Relaxed structures from a DFT study of an adatom of O on free-standing monolayer 2H-WTe2

They can include metastable forms and reference structures, such as a clean host or a free molecule. Learned potentials proposed many of the starting structures, and made any amorphous part.

A slab (OTe72W36, charge +2), relaxed in r2SCAN+rVV10:
109
Lattice="21.2283 0 0 -10.6142 18.3843 0 0 0 20" pbc="T T F"
Te 0.011 2.076 7.416
Te 17.686 2.078 7.411
Te 7.049 14.28 7.415
Te 10.643 14.278 7.41
Te 5.277 17.35 7.416
Te -8.811 17.356 7.416
Te 3.532 2.039 7.511
Te 7.08 2.045 7.484
Te 10.61 2.041 7.482
Te 14.153 2.04 7.5
Te -1.768 5.104 7.51
Te 1.778 5.118 7.472
Te 5.312 5.109 7.484
Te 8.841 5.104 7.485
Te 12.379 5.111 7.485
Te 15.917 5.111 7.478
Te -3.539 8.178 7.48
Te 0.001 8.174 7.482
Te 3.532 8.17 7.489
Te 7.073 8.168 7.481
Te 10.616 8.165 7.485
Te 14.152 8.17 7.486
Te -5.301 11.23 7.48
Te -1.773 11.232 7.491
Te 1.762 11.234 7.481
Te 5.305 11.224 7.479
Te 8.843 11.237 7.498
Te 12.384 11.229 7.478
Te -7.077 14.301 7.509
Te -3.534 14.298 7.482
Te -0.004 14.294 7.481
Te 3.534 14.297 7.503
Te -5.292 17.366 7.472
Te -1.773 17.358 7.489
Te 1.757 17.367 7.48
Te 8.844 17.362 7.564
W 0.142 0.083 9.24
W 17.54 0.094 9.237
W 8.851 15.142 9.236
W 7.075 0.006 9.289
W 10.608 0.002 9.289
W 19.461 2.997 9.267
W 1.72 3.084 9.277
W 5.32 3.072 9.287
W 8.852 3.063 9.29
W 12.37 3.071 9.285
W 15.962 3.06 9.274
W 0.026 6.136 9.285
W 3.542 6.123 9.289
W 7.079 6.134 9.29
W 10.604 6.123 9.289
W 14.155 6.126 9.288
W 17.667 6.144 9.284
W -5.309 9.191 9.289
W -1.767 9.185 9.289
W 1.763 9.201 9.289
W 5.305 9.187 9.288
W 8.845 9.177 9.285
W 12.383 9.195 9.287
W 3.541 12.234 9.284
W 14.154 12.229 9.283
W -3.542 12.261 9.289
W -0.002 12.255 9.29
W 7.054 12.297 9.274
W 10.63 12.294 9.274
W -5.288 15.339 9.285
W -1.765 15.311 9.29
W 1.751 15.334 9.285
W 5.346 15.343 9.269
W 12.328 15.354 9.267
W -7.084 18.332 9.276
W 3.561 18.343 9.275
Te 8.837 17.357 10.767
Te -1.769 5.086 11.048
Te -7.094 14.309 11.048
Te 0 2.043 11.109
Te 3.522 2.034 11.051
Te 7.077 2.045 11.094
Te 10.615 2.041 11.095
Te 14.163 2.034 11.058
Te 17.696 2.043 11.112
Te 1.773 5.107 11.096
Te 5.31 5.107 11.094
Te 8.841 5.104 11.096
Te 12.382 5.108 11.091
Te 15.922 5.098 11.088
Te -3.539 8.172 11.096
Te 0.001 8.169 11.095
Te 3.533 8.17 11.089
Te 7.075 8.173 11.095
Te 10.615 8.169 11.09
Te 14.151 8.17 11.091
Te -5.306 11.233 11.095
Te -1.773 11.232 11.089
Te 1.767 11.237 11.096
Te 5.314 11.235 11.086
Te 8.843 11.248 11.058
Te 12.375 11.24 11.087
Te -3.539 14.3 11.095
Te 0.001 14.296 11.096
Te 3.549 14.305 11.057
Te 7.074 14.304 11.108
Te 10.617 14.304 11.112
Te -8.845 17.363 11.109
Te -5.305 17.367 11.096
Te -1.772 17.359 11.09
Te 1.771 17.369 11.087
Te 5.311 17.359 11.109
O 8.806 17.333 12.59

A slab (OTe72W36, charge +2), relaxed in r2SCAN+rVV10:
109
Lattice="21.2283 0 0 -10.6142 18.3843 0 0 0 20" pbc="T T F"
Te 17.665 2.044 8.124
Te 10.591 2.058 8.081
Te 14.12 2.057 8.086
Te -1.784 5.135 8.117
Te 8.813 5.116 8.135
Te 12.349 5.129 8.085
Te 15.895 5.125 8.079
Te -3.544 8.192 8.079
Te 0.009 8.162 8.13
Te 7.065 8.179 8.147
Te 10.588 8.19 8.113
Te 14.125 8.187 8.085
Te -5.3 11.225 8.079
Te -1.75 11.233 8.093
Te 1.785 11.232 8.124
Te 5.321 11.241 8.139
Te -7.04 14.29 8.128
Te 0.017 14.289 8.085
Te 3.556 14.293 8.124
Te -5.294 17.328 8.099
Te -1.768 17.368 8.118
Te 1.764 17.355 8.088
Te 5.299 17.369 8.124
Te 3.493 1.993 8.244
Te 7.033 2.038 8.171
Te 1.76 5.089 8.164
Te 5.279 5.077 8.184
Te 3.543 8.15 8.165
Te 8.846 11.252 8.16
Te 12.363 11.276 8.19
Te -3.551 14.301 8.191
Te 7.128 14.33 8.235
Te 10.626 14.339 8.193
Te 8.857 17.392 8.203
Te -0.011 2.041 8.277
Te -8.874 17.363 8.624
W 10.631 0.026 9.892
W 14.121 0.014 9.893
W 8.848 3.052 9.924
W 12.349 3.086 9.886
W 15.882 3.087 9.891
W -0.008 6.124 9.949
W 10.601 6.146 9.912
W 14.128 6.14 9.883
W 17.657 6.167 9.887
W -1.777 9.197 9.901
W 1.764 9.2 9.935
W 8.844 9.196 9.948
W 12.37 9.172 9.918
W 15.908 9.193 9.887
W -3.532 12.187 9.91
W -6.992 12.263 9.93
W 0.005 12.264 9.91
W 3.547 12.255 9.935
W -1.705 15.321 9.912
W 1.764 15.314 9.905
W 5.273 15.349 9.95
W -3.561 18.341 9.94
W 17.647 0.011 9.96
W 5.267 3.035 10.001
W 19.373 3.138 9.951
W 3.506 6.099 9.978
W 7.053 6.139 9.952
W 5.308 9.207 9.953
W 7.076 12.228 9.971
W 10.563 12.313 9.988
W -5.344 15.366 9.994
W 3.868 0.005 10.09
W 1.77 3.136 10.053
W 12.472 15.034 10.063
W 8.902 15.387 10.052
W 20.921 0.122 10.211
Te 7.103 2.031 11.738
Te 10.626 2.049 11.715
Te 14.112 2.066 11.688
Te 17.599 2.087 11.733
Te 8.85 5.11 11.721
Te 12.373 5.119 11.698
Te 15.885 5.133 11.688
Te -1.845 5.189 11.733
Te -3.557 8.188 11.699
Te -0.022 8.194 11.724
Te 3.53 8.184 11.745
Te 10.615 8.166 11.737
Te 14.149 8.165 11.701
Te -5.269 11.176 11.732
Te -1.749 11.223 11.718
Te 1.764 11.244 11.728
Te 12.397 11.226 11.7
Te -3.482 14.258 11.685
Te 0.025 14.29 11.73
Te 3.515 14.301 11.734
Te -1.706 17.364 11.704
Te 1.761 17.366 11.7
Te 5.225 17.39 11.739
O -9.748 18.122 11.698
Te -0.148 2.275 11.845
Te 5.303 5.109 11.773
Te 1.74 5.182 11.826
Te 7.071 8.179 11.755
Te 5.29 11.238 11.766
Te 8.835 11.219 11.781
Te 7.044 14.3 11.75
Te 3.508 2.028 11.866
Te -6.934 14.123 11.876
Te 10.607 14.291 11.878
Te -8.228 16.959 11.921
Te -5.07 17.316 11.918
Te 8.611 17.367 11.92

A slab (OTe72W36, charge +2), relaxed in r2SCAN+rVV10:
109
Lattice="21.2283 0 0 -10.6142 18.3843 0 0 0 20" pbc="T T F"
Te 17.68 2.049 8.125
Te 10.594 2.055 8.077
Te 14.129 2.052 8.076
Te -1.774 5.118 8.112
Te 8.818 5.115 8.118
Te 12.352 5.124 8.081
Te 15.901 5.123 8.076
Te 3.547 8.148 8.149
Te -3.534 8.182 8.079
Te 0.019 8.157 8.121
Te 7.068 8.175 8.142
Te 10.593 8.19 8.119
Te 14.131 8.181 8.077
Te -5.298 11.224 8.084
Te -1.744 11.224 8.081
Te 1.788 11.224 8.117
Te -7.036 14.294 8.102
Te 0.021 14.283 8.081
Te 3.56 14.29 8.122
Te -5.282 17.331 8.103
Te -1.755 17.36 8.082
Te 1.76 17.355 8.078
Te 5.294 17.361 8.112
Te -0.008 2.019 8.238
Te 3.51 2 8.207
Te 7.034 2.036 8.178
Te 1.768 5.06 8.2
Te 5.292 5.087 8.165
Te 5.332 11.239 8.15
Te 8.856 11.259 8.167
Te 12.368 11.274 8.176
Te -3.544 14.303 8.185
Te 7.114 14.323 8.196
Te 10.638 14.345 8.208
Te 8.861 17.381 8.242
Te -8.868 17.377 8.628
W 10.618 0.013 9.882
W 14.119 0.006 9.884
W 8.859 3.067 9.915
W 12.364 3.078 9.879
W 15.885 3.085 9.886
W -0.025 6.131 9.944
W 7.07 6.133 9.946
W 10.599 6.136 9.908
W 14.129 6.138 9.879
W 17.669 6.153 9.884
W -1.765 9.194 9.897
W 1.776 9.192 9.93
W 8.837 9.196 9.946
W 12.388 9.18 9.915
W 15.912 9.181 9.882
W -3.514 12.184 9.901
W -7.007 12.274 9.923
W 0.005 12.253 9.902
W 3.541 12.25 9.93
W -1.695 15.337 9.901
W 1.77 15.316 9.897
W 5.294 15.339 9.944
W -3.516 18.313 9.923
W 17.62 0.012 9.952
W 1.762 3.044 10.048
W 5.246 3.06 9.988
W 19.416 3.118 9.952
W 3.54 6.116 9.97
W 5.306 9.192 9.95
W 7.089 12.264 9.971
W 10.59 12.31 9.989
W -5.357 15.348 9.979
W 8.854 15.33 10.047
W 3.848 0.032 10.066
W 12.513 15.036 10.067
W 20.953 0.162 10.218
Te 7.098 2.026 11.706
Te 10.627 2.045 11.701
Te 14.118 2.058 11.683
Te 17.611 2.089 11.723
Te 8.854 5.105 11.726
Te 12.375 5.111 11.691
Te 15.89 5.129 11.683
Te -1.833 5.173 11.734
Te -3.547 8.18 11.691
Te -0.012 8.189 11.724
Te 10.62 8.164 11.725
Te 14.157 8.158 11.701
Te -5.266 11.177 11.713
Te -1.745 11.218 11.716
Te 1.764 11.238 11.724
Te 12.409 11.223 11.708
Te -3.477 14.264 11.668
Te 0.027 14.287 11.715
Te 3.516 14.3 11.723
Te -1.698 17.356 11.715
Te 1.756 17.366 11.691
Te 5.216 17.386 11.734
Te 1.748 5.149 11.779
Te 5.315 5.113 11.774
Te 3.532 8.179 11.752
Te 7.073 8.172 11.753
Te 5.297 11.236 11.75
Te 8.844 11.225 11.774
Te 7.027 14.296 11.782
O -9.872 17.947 11.778
Te 3.532 2.032 11.867
Te -0.129 2.253 11.882
Te -6.922 14.121 11.882
Te 10.621 14.311 11.867
Te -8.21 16.998 11.924
Te -5.076 17.319 11.88
Te 8.598 17.369 11.878

A slab (OTe72W36, charge +2, net moment 2 μB), relaxed in r2SCAN+rVV10:
109
Lattice="21.2283 0 0 -10.6142 18.3843 0 0 0 20" pbc="T T F"
Te 10.592 2.055 8.076
Te 14.125 2.054 8.078
Te 17.679 2.05 8.133
Te -1.778 5.127 8.1
Te 8.819 5.118 8.119
Te 12.356 5.123 8.08
Te 15.899 5.126 8.078
Te -3.534 8.184 8.083
Te 0.015 8.159 8.121
Te 3.547 8.154 8.142
Te 7.069 8.176 8.137
Te 10.592 8.189 8.119
Te 14.132 8.185 8.076
Te -5.301 11.227 8.091
Te -1.747 11.23 8.081
Te 1.786 11.226 8.118
Te 5.326 11.237 8.142
Te -7.042 14.297 8.109
Te 0.016 14.283 8.081
Te 3.556 14.293 8.121
Te -5.288 17.335 8.109
Te -1.758 17.362 8.09
Te 1.761 17.354 8.083
Te 5.286 17.362 8.1
Te -0.017 2.026 8.226
Te 3.507 2.001 8.201
Te 7.037 2.038 8.175
Te 1.767 5.061 8.204
Te 5.29 5.084 8.164
Te 8.857 11.262 8.164
Te 12.368 11.272 8.175
Te -3.546 14.304 8.183
Te 7.115 14.325 8.203
Te 10.635 14.347 8.201
Te 8.851 17.387 8.226
Te -8.878 17.382 8.625
W 10.621 0.017 9.885
W 14.124 0.008 9.885
W -1.801 3.139 9.945
W 8.859 3.07 9.915
W 12.354 3.078 9.881
W 15.879 3.09 9.886
W -0.035 6.13 9.94
W 7.065 6.134 9.943
W 10.606 6.134 9.906
W 14.126 6.147 9.881
W 17.67 6.15 9.885
W -1.765 9.205 9.898
W 1.775 9.191 9.928
W 5.309 9.192 9.946
W 8.835 9.2 9.943
W 12.386 9.178 9.915
W 15.911 9.179 9.885
W -3.515 12.191 9.905
W -7.014 12.277 9.927
W 0.003 12.255 9.904
W 3.543 12.253 9.928
W -1.701 15.334 9.904
W 1.761 15.312 9.898
W 5.289 15.35 9.94
W -3.525 18.322 9.927
W 6.995 18.376 9.945
W 1.758 3.031 10.043
W 5.249 3.053 9.987
W 3.545 6.13 9.966
W 7.079 12.251 9.966
W 10.595 12.313 9.987
W -5.353 15.347 9.983
W 8.868 15.347 10.043
W 3.836 0.041 10.066
W 12.498 15.042 10.066
W 20.949 0.162 10.197
Te 7.1 2.031 11.71
Te 10.624 2.046 11.705
Te 14.116 2.06 11.684
Te 17.618 2.085 11.705
Te 8.853 5.109 11.722
Te 12.377 5.111 11.694
Te 15.889 5.13 11.684
Te -1.832 5.177 11.74
Te -3.545 8.181 11.69
Te -0.012 8.188 11.721
Te 10.616 8.164 11.722
Te 14.155 8.162 11.706
Te -5.27 11.18 11.713
Te -1.745 11.222 11.72
Te 1.765 11.238 11.721
Te 12.406 11.221 11.711
Te -3.48 14.266 11.677
Te 0.023 14.286 11.72
Te 3.517 14.302 11.721
Te -1.702 17.359 11.713
Te 1.758 17.365 11.69
Te 5.215 17.384 11.74
Te 1.75 5.148 11.766
Te 5.312 5.113 11.769
Te 3.534 8.185 11.751
Te 7.073 8.173 11.75
Te 5.294 11.233 11.751
Te 8.843 11.228 11.77
Te 7.031 14.296 11.766
O -9.887 17.964 11.796
Te 3.529 2.038 11.868
Te -0.13 2.248 11.871
Te -6.933 14.129 11.879
Te 10.614 14.31 11.868
Te -8.232 17.01 11.924
Te -5.088 17.325 11.879
Te 8.603 17.374 11.871

A slab (OTe72W36, charge +2), relaxed in r2SCAN+rVV10:
109
Lattice="21.2283 0 0 -10.6142 18.3843 0 0 0 20" pbc="T T F"
Te 0.001 2.077 7.411
Te 17.682 2.072 7.418
Te 7.05 14.274 7.41
Te 10.637 14.277 7.418
Te -8.816 17.346 7.412
Te 5.273 17.353 7.412
Te 3.537 2.041 7.496
Te 7.081 2.04 7.478
Te 10.608 2.046 7.48
Te 14.159 2.04 7.505
Te -1.77 5.107 7.502
Te 1.774 5.11 7.475
Te 5.308 5.112 7.479
Te 8.85 5.108 7.481
Te 12.381 5.108 7.479
Te 15.911 5.117 7.472
Te -3.538 8.174 7.478
Te -0.002 8.177 7.477
Te 3.539 8.174 7.484
Te 7.076 8.164 7.48
Te 10.616 8.169 7.478
Te 14.158 8.173 7.483
Te -5.304 11.234 7.478
Te -1.765 11.237 7.485
Te 1.765 11.23 7.475
Te 5.303 11.226 7.471
Te 8.847 11.241 7.503
Te 12.387 11.221 7.474
Te -7.075 14.297 7.502
Te -3.534 14.293 7.477
Te -0.006 14.298 7.475
Te 3.542 14.302 7.51
Te -5.301 17.366 7.476
Te -1.765 17.361 7.485
Te 1.758 17.364 7.47
Te 8.845 17.362 7.564
W 0.156 0.091 9.235
W 17.54 0.077 9.24
W 8.836 15.149 9.239
W 10.62 0.006 9.284
W 19.458 3.011 9.267
W 1.726 3.056 9.271
W 5.321 3.072 9.281
W 8.839 3.069 9.285
W 12.369 3.07 9.282
W 15.97 3.079 9.274
W 0.022 6.14 9.28
W 3.535 6.129 9.284
W 7.08 6.12 9.285
W 10.617 6.131 9.285
W 14.146 6.131 9.285
W 17.668 6.133 9.281
W -5.299 9.198 9.285
W -1.772 9.192 9.285
W 1.765 9.191 9.284
W 5.314 9.194 9.284
W 8.843 9.177 9.282
W 12.384 9.184 9.285
W 3.536 12.226 9.28
W 14.146 12.234 9.282
W -3.539 12.253 9.285
W 0.009 12.262 9.284
W 7.047 12.289 9.273
W 10.648 12.293 9.274
W -5.287 15.333 9.281
W -1.773 15.315 9.285
W 1.743 15.335 9.28
W 12.339 15.344 9.267
W 5.37 15.357 9.265
W -7.104 18.349 9.272
W 3.55 18.34 9.274
W -3.538 18.382 9.284
Te 8.854 17.366 10.767
Te 3.556 14.309 11.042
Te -0.007 2.042 11.11
Te 3.528 2.037 11.055
Te 7.077 2.04 11.089
Te 10.611 2.046 11.089
Te 14.166 2.035 11.051
Te 17.691 2.041 11.107
Te -1.769 5.092 11.051
Te 1.769 5.098 11.084
Te 5.306 5.109 11.088
Te 8.849 5.108 11.09
Te 12.383 5.106 11.09
Te 15.915 5.107 11.09
Te -3.537 8.169 11.09
Te -0.001 8.173 11.09
Te 3.539 8.173 11.085
Te 7.077 8.167 11.088
Te 10.614 8.172 11.091
Te 14.157 8.173 11.088
Te -5.307 11.237 11.091
Te -1.764 11.237 11.084
Te 1.769 11.232 11.092
Te 5.31 11.235 11.088
Te 8.846 11.25 11.051
Te 12.38 11.23 11.088
Te -7.088 14.306 11.053
Te -3.538 14.296 11.091
Te -0.001 14.3 11.092
Te 7.072 14.299 11.111
Te 10.613 14.302 11.107
Te -8.85 17.357 11.109
Te -5.314 17.368 11.084
Te -1.766 17.362 11.084
Te 1.77 17.365 11.09
Te 5.305 17.36 11.111
O 8.898 17.382 12.59

A slab (OTe72W36), relaxed in r2SCAN+rVV10:
109
Lattice="21.2283 0 0 -10.6142 18.3843 0 0 0 20" pbc="T T F"
Te 0.005 2.07 7.408
Te 17.685 2.07 7.408
Te 7.056 14.28 7.408
Te 10.636 14.279 7.408
Te -8.819 17.353 7.408
Te 5.281 17.354 7.409
Te 3.531 2.038 7.538
Te 7.077 2.043 7.458
Te 10.613 2.043 7.458
Te 14.159 2.039 7.538
Te -1.768 5.104 7.539
Te 1.774 5.115 7.451
Te 5.308 5.107 7.458
Te 8.845 5.106 7.524
Te 12.383 5.107 7.458
Te 15.917 5.115 7.451
Te -3.536 8.174 7.456
Te 0 8.174 7.456
Te 3.538 8.171 7.526
Te 7.076 8.169 7.458
Te 10.615 8.169 7.458
Te 14.154 8.171 7.526
Te -5.302 11.233 7.456
Te -1.768 11.235 7.524
Te 1.767 11.234 7.456
Te 5.303 11.226 7.45
Te 8.846 11.242 7.537
Te 12.389 11.226 7.45
Te -7.077 14.3 7.538
Te -3.535 14.297 7.456
Te -0.001 14.297 7.456
Te 3.541 14.301 7.538
Te -5.297 17.363 7.45
Te -1.769 17.362 7.526
Te 1.76 17.364 7.451
Te 8.845 17.362 7.586
W 0.158 0.091 9.244
W 17.533 0.092 9.244
W 8.846 15.136 9.244
W 7.03 0.026 9.279
W 10.661 0.026 9.279
W 8.845 3.013 9.28
W 19.459 2.97 9.264
W 1.691 3.101 9.271
W 5.356 3.092 9.277
W 12.334 3.093 9.278
W 16 3.101 9.271
W 3.538 6.075 9.279
W 14.153 6.075 9.279
W 0.06 6.16 9.276
W 7.032 6.153 9.28
W 10.658 6.153 9.28
W 17.632 6.16 9.276
W -1.768 9.141 9.279
W 8.846 9.135 9.277
W -5.259 9.219 9.279
W 1.723 9.22 9.279
W 5.353 9.219 9.278
W 12.338 9.218 9.278
W 3.541 12.19 9.276
W 14.151 12.189 9.276
W -3.582 12.282 9.279
W 0.046 12.283 9.279
W 7.006 12.304 9.27
W 10.686 12.304 9.27
W -1.768 15.266 9.279
W -5.249 15.355 9.276
W 1.713 15.356 9.276
W 5.39 15.367 9.264
W 12.302 15.366 9.263
W -7.083 18.298 9.271
W 3.545 18.299 9.271
Te 8.846 17.362 10.763
Te 3.525 2.035 11.009
Te 14.165 2.036 11.01
Te -1.768 5.092 11.007
Te 8.845 5.107 11.036
Te 3.538 8.171 11.033
Te 14.153 8.171 11.033
Te -1.768 11.235 11.034
Te 8.846 11.248 11.009
Te -7.088 14.306 11.007
Te 3.552 14.307 11.007
Te -1.769 17.363 11.033
Te -0.003 2.043 11.114
Te 7.074 2.043 11.1
Te 10.616 2.043 11.1
Te 17.693 2.044 11.115
Te 1.77 5.106 11.102
Te 5.306 5.105 11.1
Te 12.384 5.105 11.1
Te 15.921 5.107 11.102
Te -3.536 8.171 11.101
Te 0 8.171 11.101
Te 7.077 8.172 11.1
Te 10.614 8.172 11.1
Te -5.306 11.236 11.101
Te 1.77 11.237 11.101
Te 5.308 11.234 11.101
Te 12.384 11.234 11.101
Te -3.538 14.298 11.101
Te 0.002 14.299 11.101
Te 7.074 14.299 11.114
Te 10.618 14.299 11.114
Te -8.845 17.359 11.114
Te -5.307 17.363 11.101
Te 1.769 17.364 11.101
Te 5.308 17.36 11.114
O 8.848 17.366 12.592

A slab (OTe72W36), relaxed in r2SCAN+rVV10:
109
Lattice="21.2283 0 0 -10.6142 18.3843 0 0 0 20" pbc="T T F"
Te 7.054 2.052 8.08
Te 10.595 2.051 8.07
Te 5.284 5.114 8.111
Te 12.368 5.122 8.07
Te 15.92 5.128 8.089
Te -3.517 8.159 8.105
Te 0.009 8.153 8.129
Te 7.059 8.189 8.111
Te 10.596 8.187 8.08
Te -5.286 11.23 8.082
Te 1.79 11.238 8.129
Te 12.398 11.228 8.08
Te -3.523 14.285 8.082
Te 0.021 14.288 8.104
Te 10.641 14.298 8.129
Te -8.831 17.342 8.13
Te -5.293 17.355 8.08
Te 1.751 17.356 8.089
Te -0.025 1.995 8.196
Te 3.499 2.037 8.247
Te 14.146 2.048 8.2
Te 17.675 2.019 8.207
Te 1.753 5.084 8.151
Te 8.821 5.122 8.162
Te 3.536 8.173 8.224
Te 14.16 8.181 8.162
Te -1.748 11.224 8.194
Te 5.32 11.261 8.15
Te 8.831 11.273 8.247
Te -7.082 14.303 8.242
Te 7.105 14.346 8.196
Te -1.773 17.353 8.161
Te 5.321 17.39 8.206
Te -1.766 5.05 8.284
Te 3.589 14.327 8.283
Te 8.808 17.385 8.642
W 7.024 0.037 9.904
W 10.649 0.041 9.902
W 8.829 3.009 9.899
W 5.37 3.104 9.933
W 12.293 3.117 9.9
W 14.135 6.079 9.903
W 7.009 6.168 9.927
W 10.655 6.172 9.899
W -1.762 9.119 9.942
W 8.843 9.119 9.933
W -5.237 9.229 9.914
W 12.327 9.22 9.905
W 14.173 12.142 9.923
W -3.586 12.285 9.92
W 0.068 12.288 9.942
W 10.741 12.284 9.943
W -1.764 15.243 9.914
W -5.197 15.361 9.923
W 1.687 15.374 9.949
W -7.036 18.262 9.943
W 1.66 3.097 10.004
W 15.951 3.169 9.952
W 3.53 6.055 9.961
W 0.073 6.167 9.979
W 17.604 6.173 9.95
W 1.705 9.23 9.959
W 5.368 9.238 9.961
W 3.542 12.175 9.979
W 6.993 12.336 10.003
W 12.307 15.365 9.999
W 3.463 18.308 9.952
W 0.28 0.057 10.078
W 19.445 2.938 10.058
W 8.938 15.05 10.078
W 5.41 15.397 10.058
W 17.405 0.166 10.175
Te 14.152 8.176 11.648
Te -1.773 17.362 11.647
Te 3.556 2.03 11.673
Te 7.086 2.043 11.74
Te 10.59 2.057 11.726
Te 14.095 2.077 11.656
Te -1.784 5.13 11.709
Te 8.842 5.11 11.651
Te 12.36 5.122 11.726
Te 3.537 8.173 11.696
Te 10.619 8.164 11.74
Te -1.767 11.235 11.674
Te 8.866 11.227 11.673
Te -7.02 14.267 11.654
Te 3.511 14.302 11.708
Te 1.775 5.114 11.814
Te 5.316 5.105 11.768
Te 15.869 5.171 11.774
Te -3.543 8.184 11.765
Te -0.005 8.182 11.791
Te 7.083 8.165 11.768
Te -5.283 11.222 11.754
Te 1.758 11.235 11.791
Te 5.304 11.228 11.814
Te 12.428 11.182 11.761
Te -3.514 14.286 11.754
Te -0.013 14.298 11.765
Te -5.238 17.352 11.761
Te 1.688 17.378 11.773
Te -0.005 2.035 11.897
Te 17.567 2.22 11.889
Te 10.745 14.14 11.888
Te 7.081 14.309 11.897
Te 9.428 17.027 11.93
Te -8.641 17.331 11.888
Te 5.092 17.382 11.889
O 7.777 17.98 11.854

A slab (OTe72W36, charge +1, net moment 1 μB), relaxed in r2SCAN+rVV10:
109
Lattice="21.2283 0 0 -10.6142 18.3843 0 0 0 20" pbc="T T F"
Te 0.01 2.075 7.409
Te 17.685 2.075 7.409
Te 7.053 14.281 7.41
Te 10.64 14.28 7.409
Te -8.812 17.356 7.409
Te 5.279 17.352 7.41
Te 3.533 2.039 7.514
Te 7.08 2.044 7.471
Te 10.612 2.042 7.471
Te 14.156 2.039 7.511
Te -1.768 5.104 7.515
Te 1.777 5.118 7.462
Te 5.311 5.109 7.471
Te 8.844 5.104 7.496
Te 12.381 5.11 7.472
Te 15.917 5.114 7.462
Te -3.538 8.176 7.469
Te 0.001 8.175 7.469
Te 3.535 8.17 7.498
Te 7.075 8.169 7.47
Te 10.616 8.167 7.471
Te 14.153 8.17 7.498
Te -5.301 11.233 7.469
Te -1.77 11.233 7.498
Te 1.764 11.234 7.47
Te 5.304 11.225 7.464
Te 8.844 11.24 7.509
Te 12.387 11.227 7.462
Te -7.077 14.3 7.513
Te -3.534 14.297 7.469
Te -0.002 14.295 7.47
Te 3.538 14.298 7.51
Te -5.293 17.364 7.462
Te -1.77 17.359 7.499
Te 1.758 17.364 7.464
Te 8.847 17.364 7.566
W 0.148 0.086 9.236
W 17.543 0.088 9.235
W 8.848 15.148 9.236
W 7.061 0.013 9.281
W 10.627 0.009 9.281
W 8.848 3.045 9.283
W 19.462 2.991 9.26
W 1.714 3.089 9.27
W 5.333 3.079 9.279
W 12.359 3.079 9.279
W 15.974 3.081 9.269
W 0.036 6.145 9.277
W 3.541 6.107 9.281
W 7.063 6.14 9.282
W 10.625 6.135 9.282
W 14.154 6.106 9.28
W 17.655 6.148 9.277
W -5.29 9.203 9.282
W -1.767 9.17 9.282
W 1.75 9.206 9.282
W 5.322 9.2 9.28
W 8.846 9.163 9.278
W 12.367 9.204 9.28
W 3.542 12.219 9.277
W 14.152 12.216 9.276
W -3.554 12.267 9.282
W 0.014 12.264 9.282
W 7.036 12.298 9.268
W 10.653 12.295 9.268
W -5.275 15.342 9.277
W -1.767 15.295 9.282
W 1.74 15.342 9.277
W 5.362 15.352 9.261
W 12.324 15.358 9.26
W -7.082 18.323 9.269
W 3.553 18.325 9.269
Te 8.844 17.363 10.766
Te 3.525 2.034 11.033
Te 14.165 2.034 11.035
Te -1.769 5.088 11.03
Te 8.845 11.249 11.035
Te -7.091 14.308 11.03
Te 3.552 14.306 11.034
Te 0 2.044 11.105
Te 7.076 2.044 11.092
Te 10.616 2.041 11.092
Te 17.695 2.044 11.104
Te 1.772 5.107 11.092
Te 5.309 5.106 11.091
Te 8.844 5.105 11.069
Te 12.383 5.107 11.09
Te 15.922 5.103 11.09
Te -3.538 8.171 11.092
Te 0.001 8.169 11.093
Te 3.536 8.17 11.065
Te 7.076 8.173 11.091
Te 10.615 8.171 11.089
Te 14.152 8.17 11.064
Te -5.307 11.235 11.092
Te -1.771 11.233 11.067
Te 1.769 11.237 11.092
Te 5.312 11.235 11.088
Te 12.38 11.237 11.088
Te -3.539 14.299 11.093
Te 0.002 14.297 11.092
Te 7.074 14.303 11.104
Te 10.618 14.302 11.104
Te -8.844 17.362 11.104
Te -5.305 17.365 11.092
Te -1.77 17.36 11.066
Te 1.77 17.366 11.089
Te 5.31 17.36 11.104
O 8.829 17.354 12.591
